Relaxed structures from a DFT study of Al vacancy in Al3Li (Pm-3m)

They can include metastable forms and reference structures, such as a clean host or a free molecule. Learned potentials proposed many of the starting structures, and made any amorphous part.

A periodic cell (Al80Li27), relaxed in r2SCAN:
107
Lattice="12.0029 0 0 0 12.0029 0 0 0 12.0029" pbc="T T T"
Li 8.003 0.015 0
Li 0.055 0.054 0
Li 3.948 0.055 0
Al 5.97 2.001 0
Al 10.036 2.001 0
Li 0.054 3.948 0
Li 3.948 3.947 0
Li 8.003 3.987 0
Al 2.001 5.969 0
Al 5.99 5.989 -0.001
Al 10.016 5.989 0
Li 0.015 8.003 0
Li 3.987 8.002 0
Li 8.003 8.002 0
Al 2.002 10.036 0
Al 5.99 10.015 0
Al 10.015 10.015 0
Al 2.002 0.005 2.037
Al 5.996 0 1.999
Al 10.009 0 1.999
Al 0.006 2.001 2.037
Al 3.997 2.001 2.037
Al 8.003 2.001 1.998
Al 2.002 3.996 2.037
Al 5.996 4.002 1.999
Al 10.009 4.002 1.999
Al 0.001 5.996 1.999
Al 4.002 5.995 1.999
Al 8.003 5.995 1.992
Al 2.001 8.002 1.998
Al 5.995 8.002 1.992
Al 10.01 8.002 1.992
Al 0.001 10.009 1.999
Al 4.002 10.009 1.999
Al 8.003 10.01 1.992
Li 0.001 0 4.01
Li 4.002 0 4.009
Li 8.003 0.01 3.997
Al 2.001 2.001 4.019
Al 5.989 2.001 3.993
Al 10.017 2.001 3.993
Li 0 4.002 4.01
Li 4.002 4.002 4.01
Li 8.003 3.992 3.997
Al 2.001 5.988 3.993
Al 5.997 5.997 3.995
Al 10.008 5.997 3.995
Li 0.01 8.002 3.997
Li 3.992 8.002 3.997
Li 8.002 8.002 3.993
Al 2.001 10.017 3.993
Al 5.997 10.008 3.995
Al 10.009 10.008 3.995
Al 6 0.003 6.001
Al 10.005 0.003 6.001
Al 4.008 2.001 6.001
Al 8.003 2.001 6.001
Al 11.998 2.001 6.001
Al 2.002 4.007 6.001
Al 6 3.999 6.001
Al 10.005 3.999 6.001
Al 0.003 6 6.001
Al 3.999 6 6.001
Al 8.003 5.993 6.001
Al 2.001 8.002 6.001
Al 5.993 8.002 6.001
Al 10.012 8.002 6.001
Al 0.003 10.005 6.001
Al 3.999 10.005 6.001
Al 8.003 10.012 6.001
Al 2.001 11.998 6.001
Li 0 0 7.993
Li 4.003 0 7.993
Li 8.003 0.01 8.006
Al 2.002 2.001 7.983
Al 5.989 2.001 8.009
Al 10.018 2.001 8.009
Li 0.001 4.002 7.993
Li 4.003 4.002 7.993
Li 8.003 3.992 8.006
Al 2.001 5.988 8.009
Al 5.997 5.997 8.007
Al 10.009 5.997 8.007
Li 0.01 8.002 8.006
Li 3.992 8.002 8.006
Li 8.003 8.002 8.01
Al 2.001 10.017 8.009
Al 5.997 10.008 8.007
Al 10.009 10.008 8.007
Al 2.002 0.005 9.965
Al 5.997 0 10.003
Al 10.01 0 10.004
Al 0.006 2.001 9.966
Al 3.998 2.001 9.965
Al 8.003 2.001 10.004
Al 2.001 3.997 9.965
Al 5.996 4.002 10.003
Al 10.01 4.002 10.003
Al 0.001 5.996 10.003
Al 4.002 5.995 10.003
Al 8.003 5.995 10.011
Al 2.001 8.002 10.004
Al 5.995 8.002 10.01
Al 10.01 8.002 10.011
Al 0.001 10.009 10.003
Al 4.002 10.009 10.003
Al 8.003 10.01 10.011

A periodic cell (Al80Li27), relaxed in r2SCAN:
107
Lattice="12.0029 0 0 0 12.0029 0 0 0 12.0029" pbc="T T T"
Li 0.007 0.007 0.008
Li 3.987 0.009 0.008
Li 8.012 0.011 0.007
Li 1.993 1.992 0.008
Al 5.984 2 0.001
Al 10.028 1.997 0.004
Li 0.009 3.987 0.008
Li 3.99 3.99 0.002
Li 8.006 3.99 0.001
Al 1.999 5.984 0.001
Al 6 6 0.002
Al 10.008 6 0.002
Li 0.01 8.012 0.007
Li 3.99 8.006 0.001
Li 8.004 8.004 0.001
Al 1.997 10.028 0.004
Al 6 10.008 0.002
Al 10.009 10.01 0.004
Al 6.002 0.001 2.002
Al 10.032 -0.001 2.029
Al 3.995 1.998 2.033
Al 8.008 1.997 2.005
Al 1.999 3.995 2.033
Al 6.002 4 2.003
Al 10.01 3.997 2.006
Al 0.001 6.002 2.002
Al 4 6.002 2.003
Al 8.005 5.998 1.995
Al 1.997 8.008 2.005
Al 5.998 8.005 1.995
Al 10.012 8.008 1.997
Al -0.001 10.031 2.029
Al 3.996 10.01 2.006
Al 8.008 10.012 1.997
Al 1.968 -0.001 2.064
Al 0 1.969 2.063
Li 3.993 0.002 4.008
Li 8.01 0.007 3.996
Al 1.978 1.978 4.021
Al 5.993 2 3.995
Al 10.039 1.972 3.996
Li 0.002 3.993 4.008
Li 3.995 3.995 4.009
Li 8.011 3.986 3.997
Al 2 5.993 3.995
Al 5.998 5.998 3.996
Al 10.009 5.998 3.996
Li 0.007 8.01 3.997
Li 3.986 8.011 3.997
Li 8.011 8.012 3.994
Al 1.972 10.038 3.997
Al 5.997 10.009 3.996
Al 10.039 10.038 3.997
Al 6 0.004 5.999
Al 10.035 0.003 5.97
Al 4.004 1.998 5.997
Al 8.008 1.996 5.996
Al 11.998 1.972 5.968
Al 1.998 4.004 5.996
Al 6.001 3.996 5.998
Al 10.01 3.993 5.997
Al 0.004 6 5.999
Al 3.996 6.001 5.999
Al 8.006 5.994 5.999
Al 1.996 8.008 5.996
Al 5.994 8.006 5.999
Al 10.015 8.008 5.996
Al 0.003 10.035 5.971
Al 3.993 10.01 5.997
Al 8.008 10.015 5.996
Al 1.972 11.998 5.968
Li 0.002 0.002 7.984
Li 3.992 0.002 7.984
Li 8.011 0.008 7.996
Al 1.997 1.997 7.972
Al 5.993 1.999 8.003
Al 10.018 1.997 8
Li 0.002 3.992 7.984
Li 3.999 3.999 7.992
Li 8.005 3.993 8.002
Al 1.999 5.993 8.003
Al 5.998 5.998 8.001
Al 10.01 5.997 8.002
Li 0.008 8.011 7.996
Li 3.993 8.005 8.003
Li 8.005 8.005 8.004
Al 1.997 10.018 8
Al 5.997 10.01 8.002
Al 10.012 10.012 7.998
Al 2 0.003 9.972
Al 6.002 0.001 9.999
Al 10.006 0 9.999
Al 0.003 1.999 9.972
Al 3.998 1.999 9.973
Al 8.007 1.999 9.999
Al 1.998 3.998 9.973
Al 6.002 3.998 10
Al 10.007 3.999 10
Al 0 6.002 10
Al 3.999 6.002 10.001
Al 8.007 5.998 10.007
Al 1.999 8.006 9.999
Al 5.998 8.007 10.007
Al 10.009 8.005 10.007
Al 0 10.006 9.999
Al 3.999 10.007 10
Al 8.005 10.009 10.007

A periodic cell (Al80Li27), relaxed in r2SCAN:
107
Lattice="12.0029 0 0 0 12.0029 0 0 0 12.0029" pbc="T T T"
Al 1.998 5.985 -0.001
Al 6.003 0 1.999
Al 10.034 -0.001 1.977
Al 3.99 1.993 2.019
Al 8.012 1.996 1.995
Al 12 1.979 2.014
Al 1.993 3.99 2.019
Al 6 3.997 1.997
Al 10.007 3.998 1.997
Al 0 6.003 2
Al 3.997 6 1.997
Al 8.005 5.997 1.991
Al 1.996 8.011 1.995
Al 5.997 8.005 1.991
Al 10.012 8.008 1.989
Al -0.001 10.033 1.977
Al 3.998 10.007 1.997
Al 8.008 10.012 1.989
Al 1.98 11.999 2.015
Li 0.002 0.001 4.004
Li 3.996 0 4.003
Li 8.01 0.008 3.988
Al 1.999 1.999 4.018
Al 5.992 1.999 3.991
Al 10.016 1.999 3.992
Li 0.001 3.996 4.003
Li 3.996 3.996 4.001
Li 8.002 3.992 3.994
Al 1.999 5.992 3.992
Al 5.996 5.996 3.991
Al 10.008 5.998 3.993
Li 0.008 8.01 3.988
Li 3.992 8.002 3.994
Li 8.004 8.004 3.993
Al 1.999 10.015 3.992
Al 5.998 10.008 3.993
Al 10.012 10.011 3.991
Al 6.001 0.002 6
Al 10.006 0.004 6
Al 4.008 2 6
Al 8.004 1.999 6
Al 11.999 2.002 6
Al 2 4.008 6
Al 5.998 3.996 6
Al 10.006 3.996 6
Al 0.002 6.001 6
Al 3.996 5.998 6
Al 8.006 5.994 6
Al 2 8.004 6
Al 5.994 8.006 6
Al 10.013 8.005 6
Al 0.004 10.006 6
Al 3.997 10.006 6
Al 8.005 10.013 6
Al 2.002 11.999 6
Li 0.001 0.001 7.996
Li 3.997 0 7.998
Li 8.01 0.008 8.012
Al 1.999 1.998 7.983
Al 5.992 1.998 8.009
Al 10.016 1.998 8.009
Li 0.001 3.996 7.998
Li 3.996 3.996 8
Li 8.003 3.992 8.006
Al 1.998 5.992 8.009
Al 5.996 5.996 8.009
Al 10.008 5.998 8.008
Li 0.008 8.01 8.012
Li 3.992 8.002 8.006
Li 8.004 8.004 8.007
Al 1.999 10.015 8.008
Al 5.998 10.008 8.008
Al 10.012 10.012 8.009
Al 6.003 0 10.001
Al 10.034 -0.001 10.023
Al 3.99 1.993 9.981
Al 8.012 1.996 10.005
Al 12 1.979 9.986
Al 1.993 3.99 9.981
Al 6.001 3.997 10.003
Al 10.008 3.998 10.003
Al 0 6.003 10.001
Al 3.997 6 10.003
Al 8.005 5.997 10.009
Al 1.996 8.011 10.005
Al 5.998 8.005 10.009
Al 10.012 8.008 10.011
Al 0 10.033 10.024
Al 3.998 10.007 10.003
Al 8.008 10.012 10.011
Al 1.98 11.999 9.986
Li 3.991 0.005 12.001
Li 8.016 0.011 12.002
Li 1.945 1.944 12.001
Al 5.985 1.998 12.002
Al 10.07 1.965 12.002
Li 0.006 3.991 12.001
Li 3.984 3.984 12.001
Li 8.015 3.981 12.002
Al 5.999 5.999 12.001
Al 10.007 6.001 12.002
Li 0.011 8.016 12.002
Li 3.981 8.015 12.001
Li 8.011 8.012 12.002
Al 6.001 10.006 12.002
Al 10.037 10.037 12.002
Al 1.965 10.07 12.002

A periodic cell (Al80Li27), relaxed in r2SCAN:
107
Lattice="12.0029 0 0 0 12.0029 0 0 0 12.0029" pbc="T T T"
Li 0.017 4.012 -0.001
Li 3.983 3.999 -0.001
Al 10.003 0.002 1.999
Al 0.006 1.999 2.017
Al 3.999 1.998 2.024
Al 8 1.995 1.992
Al 2.003 4.006 2.027
Al 5.993 4.004 1.995
Al 10.008 3.999 1.992
Al -0.001 6.008 1.999
Al 4.005 6.007 2.003
Al 7.996 6.004 1.989
Al 2.005 8.002 2.04
Al 5.991 7.998 1.997
Al 10.011 8.008 1.991
Al 0.019 10.005 2.022
Al 4 9.997 2.037
Al 7.998 10.005 1.994
Al 1.994 11.992 2.038
Al 5.996 12.002 1.998
Li 0.002 0.003 4.02
Li 4.004 0 4.015
Al 2 1.984 4.003
Al 5.988 1.998 3.993
Al 10.008 2.001 3.995
Li 0.008 4.005 4.008
Li 3.995 4 4.006
Li 7.998 3.998 3.991
Al 2.006 6.005 3.991
Al 5.994 6.001 3.996
Al 10.009 6.004 3.992
Li 0.006 8 4.008
Li 3.999 7.999 4.011
Li 8.002 8.009 3.993
Al 2.002 10.013 4.008
Al 5.986 10.001 3.994
Al 10.016 10.006 3.989
Li 7.998 12.001 3.996
Al 1.999 0 6
Al 5.996 0 6
Al 10.006 0 6
Al 0.001 1.994 6
Al 4.001 1.998 6
Al 8.001 1.993 6
Al 2.004 4.002 6
Al 5.993 4.004 6
Al 10.008 4.002 6
Al 0.007 6.003 6
Al 4 6 6
Al 7.994 6.003 6
Al 2.004 8 6
Al 5.996 7.998 6
Al 10.009 8.003 6
Al 0.001 10.011 6
Al 4.003 10.004 6
Al 8 10.008 6
Li 0.002 0.003 7.98
Li 4.004 0 7.985
Al 2 1.984 7.997
Al 5.988 1.998 8.007
Al 10.008 2.001 8.005
Li 0.008 4.005 7.991
Li 3.995 4 7.994
Li 7.998 3.998 8.008
Al 2.006 6.005 8.009
Al 5.995 6.002 8.003
Al 10.009 6.004 8.008
Li 0.006 8 7.992
Li 3.999 7.999 7.989
Li 8.002 8.009 8.007
Al 2.002 10.013 7.992
Al 5.986 10 8.006
Al 10.016 10.006 8.012
Li 7.998 12 8.004
Al 10.004 0.002 10.001
Al 0.006 1.999 9.983
Al 4 1.998 9.976
Al 8 1.995 10.008
Al 2.003 4.007 9.974
Al 5.993 4.004 10.005
Al 10.008 3.999 10.008
Al -0.001 6.007 10.001
Al 4.005 6.006 9.997
Al 7.996 6.004 10.011
Al 2.005 8.002 9.961
Al 5.991 7.998 10.003
Al 10.011 8.007 10.008
Al 0.019 10.004 9.978
Al 4 9.997 9.963
Al 7.999 10.005 10.005
Al 1.994 11.993 9.961
Al 5.996 12.001 10.002
Li 2.002 1.976 12.001
Al 5.97 1.988 12.001
Al 10.035 1.981 12.001
Li 7.994 3.994 12.001
Al 2.004 6.016 12.002
Al 5.989 6.011 12.001
Al 10.011 6.011 12.001
Li 0.057 8.037 12.001
Li 7.994 8.012 12.001
Li 3.942 8.054 12.001
Al 5.971 10.002 12.001
Al 10.031 10.012 12.001
Al 0.101 11.953 12.001
Li 3.957 11.953 12.001
Li 7.989 11.998 12.001

A periodic cell (Al80Li27), relaxed in r2SCAN:
107
Lattice="12.0029 0 0 0 12.0029 0 0 0 12.0029" pbc="T T T"
Al 2.011 0 2.041
Al 5.968 0 1.979
Al 10.001 0 1.996
Al 0.014 1.997 2.015
Al 4.009 1.983 2.023
Al 7.99 1.993 1.99
Al 2.011 3.993 2.023
Al 5.993 4.001 1.996
Al 10.004 3.995 1.992
Al 0.004 6.002 1.996
Al 4.006 6.002 2.005
Al 7.993 6.002 1.99
Al 2.011 8.01 2.023
Al 5.993 8.002 1.996
Al 10.004 8.009 1.992
Al 0.014 10.006 2.015
Al 4.009 10.02 2.023
Al 7.99 10.01 1.99
Li 0.005 0 4.016
Li 4.004 0 4.017
Li 7.991 0 3.988
Al 2.003 1.991 4.009
Al 5.987 1.999 3.993
Al 10.008 1.998 3.989
Li 0.009 4.002 4.003
Li 3.999 4 4.005
Li 8.001 3.996 3.993
Al 2.008 6.002 3.99
Al 5.996 6.002 3.996
Al 10.009 6.002 3.988
Li 0.009 8.001 4.003
Li 3.999 8.004 4.005
Li 8 8.007 3.993
Al 2.003 10.012 4.009
Al 5.987 10.004 3.993
Al 10.008 10.005 3.989
Al 1.997 0 6
Al 5.997 0 6
Al 10.004 0 6
Al 0 1.992 6
Al 4.002 2.002 6
Al 7.998 1.994 6
Al 2.004 4.004 6
Al 5.995 4.003 6
Al 10.008 3.998 6
Al 0.007 6.002 6
Al 4.003 6.002 6
Al 7.991 6.002 6
Al 2.004 7.999 6
Al 5.995 8 6
Al 10.009 8.005 6
Al 0 10.011 6
Al 4.002 10.002 6
Al 7.998 10.009 6
Li 0.005 0 7.984
Li 4.004 0 7.983
Li 7.991 0 8.011
Al 2.003 1.991 7.991
Al 5.988 1.999 8.006
Al 10.008 1.998 8.01
Li 0.009 4.002 7.997
Li 3.999 4 7.995
Li 8.001 3.996 8.007
Al 2.008 6.001 8.01
Al 5.996 6.002 8.004
Al 10.01 6.002 8.011
Li 0.009 8.001 7.997
Li 3.999 8.004 7.995
Li 8.001 8.007 8.006
Al 2.003 10.012 7.991
Al 5.987 10.004 8.006
Al 10.008 10.005 8.01
Al 2.011 0 9.959
Al 5.968 0 10.02
Al 10.001 0 10.003
Al 0.014 1.997 9.985
Al 4.01 1.983 9.976
Al 7.99 1.993 10.009
Al 2.011 3.993 9.977
Al 5.993 4.001 10.003
Al 10.004 3.995 10.008
Al 0.004 6.002 10.004
Al 4.005 6.002 9.995
Al 7.993 6.002 10.01
Al 2.011 8.01 9.977
Al 5.993 8.002 10.003
Al 10.004 8.008 10.008
Al 0.014 10.006 9.985
Al 4.009 10.02 9.976
Al 7.99 10.01 10.009
Al 0.062 0 12.001
Li 7.971 0 12.001
Li 2.068 1.922 12.001
Al 5.931 1.961 12.001
Al 10.016 1.993 12.001
Li 0.023 3.998 12.002
Li 3.99 3.991 12.002
Li 7.98 3.985 12.001
Al 2.007 6.002 12.002
Al 5.997 6.002 12.001
Al 10.003 6.002 12.001
Li 0.023 8.006 12.001
Li 3.99 8.012 12.001
Li 7.98 8.018 12.001
Al 5.931 10.042 12.001
Al 10.016 10.011 12.001
Li 2.068 10.082 12.001

A periodic cell (Al80Li27), relaxed in r2SCAN:
107
Lattice="12.0029 0 0 0 12.0029 0 0 0 12.0029" pbc="T T T"
Al 0.036 0.006 0.045
Li 7.979 0.008 0.009
Li 2.009 1.985 0.047
Li 3.995 3.993 -0.001
Li 7.993 4.001 0.004
Al 5.995 6.002 -0.001
Al 10.009 6 -0.001
Li 7.996 7.999 0.004
Al 1.995 10.005 0.02
Li 3.992 11.998 0.041
Al 7.991 2.007 2.007
Al 11.987 2.025 2.013
Al 2.004 4.001 2.02
Al 6.005 4.017 2.015
Al 10.011 3.998 2.001
Al 4.008 5.997 2.003
Al 8 6.004 1.997
Al 11.999 5.997 1.995
Al 2.002 7.984 1.997
Al 5.984 8.009 2.001
Al 10.022 8.015 1.993
Al 0.019 9.99 1.993
Al 3.995 9.973 2.003
Al 7.994 10.001 2
Al 5.977 12.001 2.008
Al 10.002 12.001 2.002
Al 4.065 2.079 2.064
Li 3.954 0 3.944
Li 7.995 0.005 3.996
Al 2.006 2.027 3.991
Al 6.003 2.013 4.015
Al 10.011 2.001 3.998
Li 0.003 4.012 4.012
Li 4.009 4.029 4.027
Li 8.01 4.001 3.998
Al 2.003 5.992 4.002
Al 6.002 6.006 4.004
Al 10.008 6.001 3.997
Li 0.008 7.993 3.999
Li 3.999 7.99 4
Li 8.003 8.005 3.992
Al 2.006 9.972 3.993
Al 5.994 10.004 4
Al 10.01 10.005 3.993
Li 0.045 12.001 3.962
Al 5.987 0.001 5.99
Al 10.019 0 5.989
Al 4.009 2.002 5.987
Al 8.001 1.996 6
Al 12 1.995 5.989
Al 2.005 4.001 5.986
Al 6 4.002 6.004
Al 10.01 3.998 5.996
Al 0.011 5.997 5.995
Al 3.997 6.001 6.001
Al 7.998 5.999 5.996
Al 2.006 8.013 5.979
Al 5.994 8.002 5.997
Al 10.015 8.005 5.994
Al 0.006 10.006 5.995
Al 4.002 10.001 5.993
Al 8 10.012 5.993
Al 2.003 11.998 5.96
Li 0.018 0.001 7.985
Li 3.991 0 7.984
Li 7.998 0.002 7.998
Al 2.003 1.995 7.974
Al 5.985 1.997 8.004
Al 10.019 1.994 8.007
Li 0.01 3.998 7.99
Li 3.995 3.996 7.993
Li 7.999 3.993 8.002
Al 2.005 5.983 8.008
Al 5.992 5.999 7.999
Al 10.014 5.997 8
Li 0.018 8.001 7.999
Li 3.99 8.001 8.001
Li 8.001 8.011 8.004
Al 2.006 10.005 7.998
Al 5.989 10.009 7.999
Al 10.012 10.011 8.002
Al 1.997 0.008 10.009
Al 10.012 0.001 10.017
Al 0.013 1.993 9.998
Al 3.991 1.996 9.986
Al 7.994 1.997 9.998
Al 2.002 3.993 9.986
Al 5.994 3.996 10.002
Al 10.004 3.995 9.999
Al 0.005 6 10.001
Al 4.001 6 9.998
Al 7.999 5.998 10.009
Al 2.003 8.009 10.009
Al 5.99 8.003 10.007
Al 10.007 8.002 10.005
Al 0.008 9.997 9.997
Al 3.997 10.002 10.001
Al 8.004 10.014 10.011
Al 5.992 12.002 10.009
Al 5.978 2.004 12.001
Al 9.995 2.005 11.996
Li 0.005 4.004 11.998
Al 2 5.978 11.994
Li 0.01 7.985 11.998
Li 3.995 7.991 12.001
Al 5.997 10.005 12.001
Al 10.001 10.008 12
